Relaxed crystal structures

YNi3Zn9 (C2/m), relaxed in r2SCAN:
{"group": "C2/m", "cell": {"a": 4.942, "b": 12.179, "c": 6.514, "beta": 111.42}, "sites": [["Y", "2a", 0, 0, 0], ["Ni", "2c", 0, 0, 0.5], ["Ni", "4e", 0.25, 0.25, 0], ["Zn", "2d", 0, 0.5, 0.5], ["Zn", "8j", 0.1109, 0.3869, 0.2179], ["Zn", "8j", 0.1537, 0.1765, 0.3396]]}

Ni3CuZn4 (P4/mmm), relaxed in r2SCAN:
{"group": "P4/mmm", "cell": {"a": 5.311, "c": 3.339}, "sites": [["Cu", "1a", 0, 0, 0], ["Ni", "1c", 0.5, 0.5, 0], ["Ni", "2f", 0, 0.5, 0], ["Zn", "4k", 0.2536, 0.2536, 0.5]]}

Ni3CuZn4 (P4/mmm), relaxed in r2SCAN:
{"group": "P4/mmm", "cell": {"a": 2.686, "c": 13.076}, "sites": [["Cu", "1a", 0, 0, 0], ["Ni", "1b", 0, 0, 0.5], ["Ni", "2g", 0, 0, 0.2549], ["Zn", "2h", 0.5, 0.5, 0.1326], ["Zn", "2h", 0.5, 0.5, 0.3778]]}

Ni3CuZn4 (Pmm2), relaxed in r2SCAN:
{"group": "Pmm2", "cell": {"a": 4.158, "b": 5.306, "c": 4.274}, "sites": [["Cu", "1a", 0, 0, 0.81], ["Ni", "1b", 0, 0.5, 0.8068], ["Ni", "1c", 0.5, 0, 0.1998], ["Ni", "1d", 0.5, 0.5, 0.1981], ["Zn", "2g", 0, 0.2535, 0.3004], ["Zn", "2h", 0.5, 0.2531, 0.7033]]}
